Relaxed crystal structures

KAsS2 (Cc), relaxed in r2SCAN:
{"group": "Cc", "cell": {"a": 14.492, "b": 6.344, "c": 6.055, "beta": 121.94}, "sites": [["K", "4a", 0, 0.2335, 0], ["As", "4a", 0.225, 0.3021, 0.762], ["S", "4a", 0.0507, 0.272, 0.5625], ["S", "4a", 0.2645, 0.3578, 0.4372]]}

LiScS2 (Cm), relaxed in r2SCAN:
{"group": "Cm", "cell": {"a": 12.837, "b": 7.392, "c": 6.403, "beta": 109.9}, "sites": [["Sc", "2a", 0.998, 0, 0.005], ["Sc", "2a", 0.2535, 0, 0.505], ["Sc", "4b", 0.0022, 0.2567, 0.5037], ["Li", "2a", 0.5046, 0, -0.0131], ["Li", "4b", 0.2498, 0.2643, 0.0015], ["Li", "2a", 0.7493, 0, 0.5075], ["S", "2a", 0.8818, 0, 0.2525], ["S", "2a", 0.3755, 0, 0.2639], ["S", "4b", 0.1244, 0.2393, 0.2559], ["S", "2a", 0.1239, 0, 0.7502], ["S", "2a", 0.6235, 0, 0.7405], ["S", "4b", 0.8782, 0.2492, 0.7475]]}

LiScS2 (Pm), relaxed in r2SCAN:
{"group": "Pm", "cell": {"a": 15.375, "b": 3.705, "c": 6.405, "beta": 97.66}, "sites": [["Sc", "1a", 0.995, 0, 0.998], ["Sc", "1b", 0.9929, 0.5, 0.5032], ["Sc", "1a", 0.2119, 0, 0.402], ["Li", "1b", 0.2193, 0.5, 0.9205], ["Li", "1a", 0.3902, 0, 0.8182], ["Li", "1b", 0.3859, 0.5, 0.2946], ["Sc", "1a", 0.5949, 0, 0.2062], ["Sc", "1b", 0.5949, 0.5, 0.7051], ["Li", "1a", 0.7866, 0, 0.5993], ["Li", "1b", 0.7884, 0.5, 0.1016], ["S", "1b", 0.0939, 0.5, 0.206], ["S", "1a", 0.0897, 0, 0.6934], ["S", "1b", 0.2918, 0.5, 0.6008], ["S", "1a", 0.2945, 0, 0.1107], ["S", "1b", 0.502, 0.5, 0.0089], ["S", "1a", 0.5027, 0, 0.51], ["S", "1b", 0.6932, 0.5, 0.4034], ["S", "1a", 0.693, 0, 0.9039], ["S", "1b", 0.9016, 0.5, 0.8089], ["S", "1a", 0.9011, 0, 0.3005]]}

LiScS2 (Cm), no spin, relaxed in r2SCAN:
{"group": "Cm", "cell": {"a": 26.374, "b": 3.696, "c": 7.443, "beta": 98.34}, "sites": [["Sc", "2a", 0.003, 0, 0.0015], ["Sc", "2a", 0.0038, 0, 0.4945], ["Sc", "2a", 0.1938, 0, 0.0843], ["Sc", "2a", 0.2938, 0.5, 0.3904], ["Sc", "2a", 0.3931, 0, 0.6982], ["Li", "2a", 0.0997, 0.5, 0.3072], ["Li", "2a", 0.1026, 0.5, 0.788], ["Li", "2a", 0.1904, 0, 0.6031], ["Li", "2a", 0.2918, 0.5, 0.8961], ["Li", "2a", 0.3928, 0, 0.1849], ["S", "2a", -0.007, 0.5, 0.2422], ["S", "2a", -0.0053, 0.5, 0.7437], ["S", "2a", 0.0949, 0, 0.0454], ["S", "2a", 0.0931, 0, 0.5433], ["S", "2a", 0.198, 0.5, 0.336], ["S", "2a", 0.1972, 0.5, 0.8537], ["S", "2a", 0.296, 0, 0.1534], ["S", "2a", 0.2977, 0, 0.6371], ["S", "2a", 0.3978, 0.5, 0.4555], ["S", "2a", 0.401, 0.5, 0.9386]]}

LiYS2 (Cm), relaxed in r2SCAN:
{"group": "Cm", "cell": {"a": 27.6, "b": 3.903, "c": 7.747, "beta": 97.43}, "sites": [["Y", "2a", 0.003, 0, 0.0015], ["Y", "2a", 0.004, 0, 0.4937], ["Y", "2a", 0.193, 0, 0.072], ["Y", "2a", 0.2935, 0.5, 0.384], ["Y", "2a", 0.3915, 0, 0.7033], ["Li", "2a", 0.1047, 0.5, 0.313], ["Li", "2a", 0.1066, 0.5, 0.7686], ["Li", "2a", 0.1888, 0, 0.5969], ["Li", "2a", 0.2877, 0.5, 0.8869], ["Li", "2a", 0.3913, 0, 0.1797], ["S", "2a", 0.9922, 0.5, 0.2427], ["S", "2a", 0.9948, 0.5, 0.7427], ["S", "2a", 0.0956, 0, 0.0392], ["S", "2a", 0.0958, 0, 0.5381], ["S", "2a", 0.1969, 0.5, 0.328], ["S", "2a", 0.1975, 0.5, 0.8344], ["S", "2a", 0.297, 0, 0.1408], ["S", "2a", 0.2957, 0, 0.6351], ["S", "2a", 0.3978, 0.5, 0.4551], ["S", "2a", 0.4002, 0.5, 0.9473]]}

LiScS2 (Pm), relaxed in r2SCAN:
{"group": "Pm", "cell": {"a": 11.062, "b": 3.694, "c": 9.079, "beta": 104.86}, "sites": [["Sc", "1a", 0.998, 0, 0.996], ["Sc", "1a", 0.207, 0, 0.3961], ["Sc", "1a", 0.5924, 0, 0.2031], ["Sc", "1b", 0.6867, 0.5, 0.8829], ["Sc", "1b", 0.0979, 0.5, 0.691], ["Li", "1a", 0.4067, 0, 0.7997], ["Li", "1a", 0.7791, 0, 0.5702], ["Li", "1b", 0.307, 0.5, 0.1036], ["Li", "1b", 0.5019, 0.5, 0.4887], ["Li", "1b", 0.8914, 0.5, 0.3009], ["S", "1b", 0.0945, 0.5, 0.1954], ["S", "1b", 0.2913, 0.5, 0.5874], ["S", "1b", 0.5025, 0.5, 0.0008], ["S", "1b", 0.6949, 0.5, 0.3831], ["S", "1b", 0.9031, 0.5, 0.8053], ["S", "1a", 0.1885, 0, 0.8871], ["S", "1a", 0.3945, 0, 0.2932], ["S", "1a", 0.6016, 0, 0.6995], ["S", "1a", 0.7935, 0, 0.083], ["S", "1a", 0.005, 0, 0.499]]}

LiScS2 (Cm), relaxed in r2SCAN:
{"group": "Cm", "cell": {"a": 12.317, "b": 3.694, "c": 16.099, "beta": 101.73}, "sites": [["Sc", "2a", 0.995, 0, 0.994], ["Sc", "2a", 0.2964, 0, 0.1048], ["Sc", "2a", 0.8989, 0, 0.3084], ["Sc", "2a", 0.4981, 0, 0.5081], ["Sc", "2a", 0.0995, 0, 0.7085], ["Li", "2a", 0.6044, 0, 0.2113], ["Li", "2a", 0.1992, 0, 0.4103], ["Li", "2a", 0.7966, 0, 0.6119], ["Li", "2a", 0.3909, 0, 0.7991], ["Li", "2a", 0.6827, 0, 0.8915], ["S", "2a", 0.1458, 0.5, 0.057], ["S", "2a", 0.441, 0.5, 0.1518], ["S", "2a", 0.7539, 0.5, 0.2539], ["S", "2a", 0.0427, 0.5, 0.3537], ["S", "2a", 0.3516, 0.5, 0.4532], ["S", "2a", 0.641, 0.5, 0.5542], ["S", "2a", 0.9511, 0.5, 0.6532], ["S", "2a", 0.2394, 0.5, 0.753], ["S", "2a", 0.5419, 0.5, 0.8546], ["S", "2a", 0.8522, 0.5, 0.9613]]}

LiYS2 (Cm), no spin, relaxed in r2SCAN:
{"group": "Cm", "cell": {"a": 12.782, "b": 3.906, "c": 17.012, "beta": 101.8}, "sites": [["Y", "2a", 0.999, 0, 0.995], ["Y", "2a", 0.2991, 0, 0.1022], ["Y", "2a", 0.9061, 0, 0.311], ["Y", "2a", 0.7865, 0, 0.5878], ["Y", "2a", 0.3917, 0, 0.7896], ["Li", "2a", 0.6196, 0, 0.2255], ["Li", "2a", 0.1989, 0, 0.4095], ["Li", "2a", 0.496, 0, 0.4942], ["Li", "2a", 0.0847, 0, 0.677], ["Li", "2a", 0.679, 0, 0.8763], ["S", "2a", 0.1496, 0.5, 0.0443], ["S", "2a", 0.4451, 0.5, 0.1442], ["S", "2a", 0.7534, 0.5, 0.246], ["S", "2a", 0.0487, 0.5, 0.3464], ["S", "2a", 0.345, 0.5, 0.4474], ["S", "2a", 0.6431, 0.5, 0.5472], ["S", "2a", 0.9404, 0.5, 0.6466], ["S", "2a", 0.246, 0.5, 0.7475], ["S", "2a", 0.5424, 0.5, 0.8478], ["S", "2a", 0.8519, 0.5, 0.9497]]}

LiYS2 (Cm), relaxed in r2SCAN:
{"group": "Cm", "cell": {"a": 12.781, "b": 3.906, "c": 17.013, "beta": 101.8}, "sites": [["Y", "2a", 0.999, 0, 0.995], ["Y", "2a", 0.2992, 0, 0.1022], ["Y", "2a", 0.906, 0, 0.311], ["Y", "2a", 0.7865, 0, 0.5878], ["Y", "2a", 0.3918, 0, 0.7896], ["Li", "2a", 0.6194, 0, 0.2254], ["Li", "2a", 0.1986, 0, 0.4095], ["Li", "2a", 0.4957, 0, 0.4942], ["Li", "2a", 0.0849, 0, 0.677], ["Li", "2a", 0.6791, 0, 0.8764], ["S", "2a", 0.1496, 0.5, 0.0443], ["S", "2a", 0.4452, 0.5, 0.1442], ["S", "2a", 0.7533, 0.5, 0.246], ["S", "2a", 0.0487, 0.5, 0.3464], ["S", "2a", 0.345, 0.5, 0.4475], ["S", "2a", 0.6431, 0.5, 0.5472], ["S", "2a", 0.9404, 0.5, 0.6466], ["S", "2a", 0.246, 0.5, 0.7475], ["S", "2a", 0.5424, 0.5, 0.8478], ["S", "2a", 0.8519, 0.5, 0.9497]]}
